Relaxed point defects in Ca3MgO4 (Cmmm)

Each is one defect in a periodic cell, named by the atoms that it adds and removes. Nearby atoms may have rearranged, and its site needn't be the most stable one. Unless it was free, the lattice is the bulk crystal's, which may come from another functional.

One interstitial Mg atom (Ca27Mg10O36, charge +2), loosely relaxed in r2SCAN:
73
Lattice="0 9.3293 -3.3015 0 0 -9.9046 -9.9036 4.6647 0" pbc="T T T"
Ca -9.878 13.975 -13.191
Mg -3.299 9.611 -12.674
Ca -1.656 6.982 -11.563
O -8.373 9.308 -11.55
Ca -8.259 11.643 -11.553
O -4.845 9.351 -11.486
O -1.759 9.352 -11.482
O -3.302 2.227 -9.851
O -0.022 2.386 -9.903
Mg -6.597 4.66 -9.911
Ca -3.3 4.661 -9.901
Mg -0.002 4.665 -9.915
O -6.581 6.91 -9.912
O -0.023 6.913 -9.912
O -3.303 7.067 -9.907
Ca -6.631 9.319 -9.913
Mg -3.307 9.32 -9.91
O -6.631 11.754 -9.916
O -8.151 4.649 -8.259
Ca -8.251 6.982 -8.285
Ca -4.958 6.993 -8.256
Ca -1.645 6.997 -8.253
O -8.355 9.317 -8.263
O -4.852 9.346 -8.331
O -1.759 9.347 -8.325
Ca -8.254 11.657 -8.268
Ca -4.998 2.401 -8.219
Ca -1.607 2.404 -8.221
O -5.047 4.691 -8.243
O -1.556 4.694 -8.239
Mg -3.309 9.57 -7.127
Mg -6.679 4.629 -6.67
Mg -9.834 9.291 -6.673
O -3.303 2.282 -6.606
Ca -9.888 4.657 -6.606
Ca -3.303 4.662 -6.599
O -6.645 6.893 -6.637
O -9.88 7.093 -6.619
Ca -6.627 9.316 -6.614
O -9.86 11.554 -6.631
O -6.592 11.726 -6.596
Ca -9.879 13.976 -6.609
O -3.304 7.2 -6.497
Ca -5.005 2.369 -4.992
Ca -1.611 2.367 -4.99
O -8.159 4.661 -4.952
Ca -1.382 6.778 -4.951
O -8.342 9.315 -4.951
O -5.045 4.617 -4.95
O -1.567 4.614 -4.948
Ca -5.225 6.782 -4.949
Ca -8.302 6.994 -4.946
Mg -3.3 8.356 -4.937
O -4.944 9.286 -4.946
O -1.657 9.285 -4.935
Ca -8.198 11.642 -4.938
Ca -4.94 11.636 -4.948
O -3.304 2.205 -3.352
O -3.304 7.142 -3.419
O -0.014 2.392 -3.286
Ca -3.306 4.63 -3.308
O -6.646 6.895 -3.262
Ca -6.625 9.314 -3.282
O -9.872 11.553 -3.266
O -6.582 11.719 -3.295
Mg -6.641 4.595 -3.231
Mg -9.872 9.254 -3.219
O -5.032 4.646 -1.66
O -1.573 4.65 -1.663
Ca -4.954 6.98 -1.66
Ca -1.657 2.307 -1.644
O -8.145 4.637 -1.645
Ca -8.266 6.973 -1.625

One interstitial Mg atom (Ca27Mg10O36), relaxed in r2SCAN:
73
Lattice="0 9.3293 -3.3015 0 0 -9.9046 -9.9036 4.6647 0" pbc="T T T"
Mg -3.304 9.955 -12.238
Ca -1.697 7.03 -11.626
O -8.363 9.3 -11.592
Ca -8.289 11.631 -11.598
O -4.906 9.444 -11.237
O -1.708 9.445 -11.231
Mg -6.622 4.678 -9.972
Mg -0.025 4.687 -9.966
O -6.595 6.895 -9.959
O -0.018 6.894 -9.953
O -0.023 2.346 -9.935
Ca -3.312 4.716 -9.922
O -3.304 7.081 -9.933
Ca -6.663 9.307 -9.902
O -6.676 11.757 -9.903
O -3.305 2.492 -9.71
Mg -3.304 9.277 -9.718
O -8.195 4.626 -8.307
O -1.518 4.708 -8.257
Ca -8.256 6.943 -8.308
Ca -4.975 6.981 -8.283
Ca -1.634 6.982 -8.28
O -8.387 9.289 -8.293
O -4.832 9.299 -8.275
O -1.773 9.298 -8.271
Ca -8.255 11.632 -8.278
Ca -4.973 11.618 -8.274
Ca -5.083 2.482 -8.176
Ca -1.527 2.48 -8.177
O -5.109 4.708 -8.248
Mg -3.299 9.329 -6.841
O -6.672 6.837 -6.665
Ca -6.65 9.286 -6.662
O -9.833 11.502 -6.653
Ca -9.843 13.955 -6.652
O -3.303 2.286 -6.616
Ca -9.86 4.646 -6.59
Mg -6.672 4.636 -6.628
Ca -3.304 4.64 -6.62
O -3.304 6.99 -6.629
O -9.837 7.097 -6.589
Mg -9.843 9.297 -6.635
O -6.587 11.705 -6.598
O -4.904 9.16 -5.31
O -1.696 9.158 -5.314
Ca -5.087 6.784 -5.069
Ca -1.515 6.782 -5.07
Ca -1.63 2.289 -4.969
O -8.127 4.644 -4.965
O -5.093 4.56 -4.989
O -1.489 4.559 -4.999
Ca -8.219 11.63 -4.956
Ca -8.254 6.99 -4.946
O -8.307 9.308 -4.94
Ca -4.909 11.568 -4.927
Mg -3.299 8.624 -4.326
O -3.3 6.76 -3.553
O -3.301 2.194 -3.321
O -0.009 2.375 -3.293
Ca -3.292 4.548 -3.324
Mg -6.574 4.577 -3.288
O -6.585 6.922 -3.315
O -0.018 6.916 -3.33
Mg -9.888 9.248 -3.283
Ca -6.518 9.302 -3.32
Ca -0.087 9.296 -3.332
O -6.587 11.684 -3.318
O -8.146 4.633 -1.658
O -5.057 4.632 -1.679
O -1.548 4.636 -1.665
Ca -8.253 6.967 -1.673
Ca -4.913 7.027 -1.721
Ca -1.69 2.241 -1.627

One interstitial Mg atom (Ca27Mg10O36, charge +1, atomic moments summing to 0.5 μB), loosely relaxed in r2SCAN:
73
Lattice="0 9.3293 -3.3015 0 0 -9.9046 -9.9036 4.6647 0" pbc="T T T"
Mg -3.304 9.872 -12.38
Ca -1.679 6.998 -11.608
O -8.362 9.297 -11.581
Ca -8.28 11.631 -11.579
O -4.896 9.394 -11.369
O -1.713 9.396 -11.371
Mg -6.612 4.668 -9.959
Mg -0.004 4.674 -9.962
O -0.023 2.363 -9.925
Ca -3.304 4.69 -9.911
O -6.58 6.894 -9.938
O -0.029 6.896 -9.934
O -3.303 7.081 -9.909
Ca -6.646 9.307 -9.911
O -6.654 11.743 -9.909
Ca -9.876 13.975 -9.908
O -3.303 2.397 -9.771
Mg -3.305 9.28 -9.776
O -8.168 4.629 -8.294
Ca -8.255 6.953 -8.306
Ca -4.967 6.987 -8.258
Ca -1.638 6.989 -8.255
O -8.389 9.294 -8.297
O -4.84 9.312 -8.304
O -1.767 9.313 -8.301
Ca -8.253 11.636 -8.282
Ca -4.985 11.636 -8.28
Ca -5.057 2.458 -8.192
Ca -1.548 2.458 -8.192
O -5.054 4.707 -8.231
O -1.559 4.707 -8.23
Mg -3.303 9.387 -6.949
O -6.666 6.851 -6.66
Ca -6.661 9.294 -6.662
O -9.84 11.513 -6.65
Ca -9.837 13.957 -6.655
O -3.303 2.283 -6.619
Mg -6.682 4.629 -6.641
Ca -3.304 4.652 -6.593
O -9.855 7.084 -6.601
Mg -9.841 9.291 -6.637
O -6.592 11.712 -6.604
O -3.304 7.209 -6.48
O -5.007 9.216 -5.156
O -1.595 9.215 -5.159
Ca -1.623 2.307 -4.976
O -8.133 4.646 -4.979
O -5.073 4.573 -4.972
O -1.526 4.572 -4.981
Ca -5.15 6.782 -5.02
Ca -1.455 6.78 -5.022
O -8.339 9.306 -4.951
Ca -8.21 11.63 -4.954
Ca -8.274 6.987 -4.949
Ca -4.926 11.585 -4.938
Mg -3.3 8.506 -4.554
O -3.301 6.822 -3.486
O -3.303 2.152 -3.334
O -0.008 2.381 -3.293
Mg -6.603 4.577 -3.267
Ca -3.298 4.554 -3.314
O -6.611 6.9 -3.294
Mg -9.876 9.245 -3.264
Ca -6.566 9.298 -3.319
Ca -0.037 9.294 -3.325
O -9.899 11.562 -3.307
O -6.586 11.699 -3.308
O -8.134 4.631 -1.656
O -5.046 4.629 -1.665
O -1.555 4.633 -1.662
Ca -8.255 6.965 -1.656
Ca -4.926 6.994 -1.704
Ca -1.674 2.259 -1.639
